Relaxed structures from a DFT study of these cases:
- H in place of one Cu atom 1.0 Å below the Al-terminated θ-CuAl2(001) surface; H sits at the side of the vacancy
- H in place of one Cu atom 3.5 Å below the Al-terminated θ-CuAl2(001) surface; H sits at the side of the vacancy

They can include metastable forms, forms that only their symmetry keeps from distorting, and reference structures, such as a clean host or a free molecule. Many lattices were held, and may come from another functional. Learned potentials proposed many of the starting structures, and made any amorphous part.

A slab (48 Al, 19 Cu and 1 H atoms), relaxed in rev-vdW-DF2 with the first 24 atoms held:
68
Lattice="8.5418 0 0 0 8.5418 0 0 0 25.7" pbc="T T F"
Al 2.135 0.783 5.5
Al 5.054 2.135 5.5
Al 7.758 2.135 5.5
Al 2.135 3.488 5.5
Al 6.406 5.054 5.5
Al 0.783 6.406 5.5
Al 3.488 6.406 5.5
Al 6.406 7.758 5.5
Cu 0 0 6.717
Cu 4.271 0 6.717
Cu 0 4.271 6.717
Cu 4.271 4.271 6.717
Al 6.406 0.783 7.934
Al 0.783 2.135 7.934
Al 3.488 2.135 7.934
Al 6.406 3.488 7.934
Al 2.135 5.054 7.934
Al 5.054 6.406 7.934
Al 7.758 6.406 7.934
Al 2.135 7.758 7.934
Cu 0 0 9.15
Cu 4.271 0 9.15
Cu 0 4.271 9.15
Cu 4.271 4.271 9.15
Al 6.419 5.047 10.349
Al 0.789 6.403 10.339
Al 2.137 0.774 10.364
Al 5.061 2.131 10.353
Al 7.778 2.133 10.365
Al 2.145 3.489 10.355
Al 3.506 6.403 10.364
Al 6.412 7.76 10.365
Cu 4.275 0.002 11.562
Cu 0.024 4.269 11.563
Cu 4.295 4.266 11.556
Cu 0.015 8.529 11.565
Al 6.441 3.474 12.749
Al 5.087 6.4 12.746
Al 6.43 0.762 12.758
Al 0.784 2.12 12.758
Al 3.489 2.136 12.751
Al 2.154 5.024 12.77
Al 7.806 6.382 12.776
Al 2.145 7.725 12.757
Cu 0.013 4.242 14.032
Cu 4.311 4.242 13.98
Cu 0.041 8.488 14.006
Cu 4.262 8.534 13.971
Al 5.134 2.119 15.119
Al 7.836 2.098 15.134
Al 2.147 3.496 15.114
Al 6.462 5.088 15.1
Al 3.531 6.362 15.118
Al 6.405 7.818 15.139
Al 2.129 0.767 15.181
Al 0.765 6.293 15.236
Cu 4.265 0.042 16.449
Cu 4.513 4.25 16.475
Cu 0.044 8.453 16.529
Al 0.862 2.206 17.394
Al 3.516 2.195 17.434
Al 6.776 3.506 17.377
Al 7.462 6.427 17.45
Al 2.16 7.546 17.418
Al 6.446 0.85 17.474
Al 2.319 4.887 17.459
Al 4.84 6.471 17.576
H 7.711 4.817 18.199

A slab (48 Al, 19 Cu and 1 H atoms), relaxed in rev-vdW-DF2 with the first 24 atoms held:
68
Lattice="8.5418 0 0 0 8.5418 0 0 0 25.7" pbc="T T F"
Al 2.135 0.783 5.5
Al 5.054 2.135 5.5
Al 7.758 2.135 5.5
Al 2.135 3.488 5.5
Al 6.406 5.054 5.5
Al 0.783 6.406 5.5
Al 3.488 6.406 5.5
Al 6.406 7.758 5.5
Cu 0 0 6.717
Cu 4.271 0 6.717
Cu 0 4.271 6.717
Cu 4.271 4.271 6.717
Al 6.406 0.783 7.934
Al 0.783 2.135 7.934
Al 3.488 2.135 7.934
Al 6.406 3.488 7.934
Al 2.135 5.054 7.934
Al 5.054 6.406 7.934
Al 7.758 6.406 7.934
Al 2.135 7.758 7.934
Cu 0 0 9.15
Cu 4.271 0 9.15
Cu 0 4.271 9.15
Cu 4.271 4.271 9.15
Al 7.766 2.145 10.349
Al 6.41 5.057 10.344
Al 2.136 0.796 10.351
Al 5.058 2.141 10.357
Al 2.136 3.506 10.37
Al 0.774 6.413 10.361
Al 3.492 6.406 10.36
Al 6.411 7.775 10.368
Cu 0.006 0.02 11.551
Cu 4.266 0.004 11.55
Cu 4.286 4.277 11.568
Cu 8.538 4.284 11.574
Al 5.1 6.408 12.743
Al 2.129 7.759 12.743
Al 6.417 0.808 12.755
Al 3.502 2.149 12.755
Al 0.771 2.165 12.772
Al 6.442 3.523 12.807
Al 2.158 5.05 12.763
Al 7.794 6.418 12.766
Cu 4.29 8.521 13.945
Cu 0.02 0.056 13.975
Cu 4.347 4.306 14.009
Cu 0.054 4.284 14.054
Al 2.189 0.789 15.128
Al 5.066 2.125 15.1
Al 2.213 3.486 15.086
Al 0.751 6.453 15.108
Al 6.469 7.739 15.106
Al 3.485 6.38 15.173
Al 7.794 2.264 15.28
Al 6.536 4.946 15.312
Cu 4.31 8.465 16.401
Cu 0.058 0.171 16.466
Cu 4.241 4.301 16.512
Al 1.783 5.019 17.348
Al 6.398 0.819 17.422
Al 1.189 2.247 17.393
Al 5.253 6.397 17.411
Al 2.135 7.687 17.432
Al 7.889 6.547 17.499
Al 3.831 2.054 17.599
Al 6.266 3.501 17.736
H 6.94 4.081 19.083

A slab (48 Al, 19 Cu and 1 H atoms), relaxed in rev-vdW-DF2 with the first 24 atoms held:
68
Lattice="8.5418 0 0 0 8.5418 0 0 0 25.7" pbc="T T F"
Al 2.135 0.783 5.5
Al 5.054 2.135 5.5
Al 7.758 2.135 5.5
Al 2.135 3.488 5.5
Al 6.406 5.054 5.5
Al 0.783 6.406 5.5
Al 3.488 6.406 5.5
Al 6.406 7.758 5.5
Cu 0 0 6.717
Cu 4.271 0 6.717
Cu 0 4.271 6.717
Cu 4.271 4.271 6.717
Al 6.406 0.783 7.934
Al 0.783 2.135 7.934
Al 3.488 2.135 7.934
Al 6.406 3.488 7.934
Al 2.135 5.054 7.934
Al 5.054 6.406 7.934
Al 7.758 6.406 7.934
Al 2.135 7.758 7.934
Cu 0 0 9.15
Cu 4.271 0 9.15
Cu 0 4.271 9.15
Cu 4.271 4.271 9.15
Al 2.13 0.763 10.364
Al 5.074 2.137 10.367
Al 7.78 2.127 10.361
Al 2.132 3.468 10.371
Al 6.406 5.071 10.372
Al 0.768 6.41 10.364
Al 3.471 6.408 10.363
Al 6.418 7.779 10.367
Cu 4.281 0.002 11.549
Cu 4.266 4.269 11.572
Cu 8.539 4.268 11.554
Cu 0.01 8.537 11.621
Al 6.455 0.764 12.745
Al 0.759 2.109 12.727
Al 3.505 2.138 12.744
Al 5.032 6.395 12.742
Al 7.775 6.431 12.733
Al 2.111 7.773 12.731
Al 6.394 3.513 12.755
Al 2.132 5.037 12.754
Cu 4.267 4.272 14.043
Cu 8.532 4.261 13.976
Cu 4.272 8.536 13.96
H 0.903 8.254 14.582
Al 6.42 7.709 15.033
Al 2.231 0.905 15.086
Al 7.708 2.128 15.051
Al 0.831 6.33 15.079
Al 5.031 2.14 15.185
Al 2.129 3.565 15.225
Al 6.412 5.01 15.216
Al 3.523 6.418 15.193
Cu 0.037 8.538 16.072
Cu 4.276 0.013 16.449
Cu 8.537 4.26 16.497
Cu 4.275 4.295 16.627
Al 6.516 0.628 17.382
Al 0.7 2.043 17.375
Al 6.432 3.263 17.416
Al 5.258 6.466 17.4
Al 7.901 6.502 17.398
Al 3.354 2.129 17.458
Al 2.106 5.281 17.453
Al 2.085 7.944 17.474

A slab (48 Al, 19 Cu and 1 H atoms), relaxed in rev-vdW-DF2 with the first 24 atoms held:
68
Lattice="8.5418 0 0 0 8.5418 0 0 0 25.7" pbc="T T F"
Al 2.135 0.783 5.5
Al 5.054 2.135 5.5
Al 7.758 2.135 5.5
Al 2.135 3.488 5.5
Al 6.406 5.054 5.5
Al 0.783 6.406 5.5
Al 3.488 6.406 5.5
Al 6.406 7.758 5.5
Cu 0 0 6.717
Cu 4.271 0 6.717
Cu 0 4.271 6.717
Cu 4.271 4.271 6.717
Al 6.406 0.783 7.934
Al 0.783 2.135 7.934
Al 3.488 2.135 7.934
Al 6.406 3.488 7.934
Al 2.135 5.054 7.934
Al 5.054 6.406 7.934
Al 7.758 6.406 7.934
Al 2.135 7.758 7.934
Cu 0 0 9.15
Cu 4.271 0 9.15
Cu 0 4.271 9.15
Cu 4.271 4.271 9.15
Al 5.061 2.142 10.348
Al 6.402 7.757 10.32
Al 2.133 0.761 10.37
Al 7.783 2.123 10.37
Al 2.15 3.465 10.364
Al 6.417 5.04 10.354
Al 0.772 6.406 10.369
Al 3.474 6.405 10.371
Cu 0.029 4.245 11.543
Cu 4.288 8.535 11.549
Cu 4.287 4.277 11.566
Cu 8.54 8.535 11.636
Al 6.343 0.883 12.702
Al 0.816 2.119 12.735
Al 7.755 6.329 12.71
Al 2.142 7.775 12.736
Al 3.528 2.147 12.753
Al 6.422 3.55 12.76
Al 2.155 5.035 12.752
Al 5.04 6.403 12.757
H 7.721 8.235 13.081
Cu 4.294 0.003 13.974
Cu 0.03 4.269 13.976
Cu 4.29 4.276 14.032
Al 2.103 0.816 15.035
Al 7.749 2.108 15.049
Al 0.829 6.453 15.036
Al 6.454 7.742 15.048
Al 5.036 2.134 15.202
Al 2.153 3.526 15.197
Al 6.432 5.034 15.197
Al 3.538 6.417 15.198
Cu 0.009 0.005 16.153
Cu 4.282 0.002 16.459
Cu 0.015 4.273 16.45
Cu 4.282 4.275 16.594
Al 6.485 0.694 17.375
Al 0.686 2.07 17.386
Al 3.322 2.103 17.406
Al 6.452 3.327 17.412
Al 2.113 5.241 17.402
Al 5.248 6.441 17.41
Al 7.881 6.477 17.375
Al 2.077 7.876 17.379
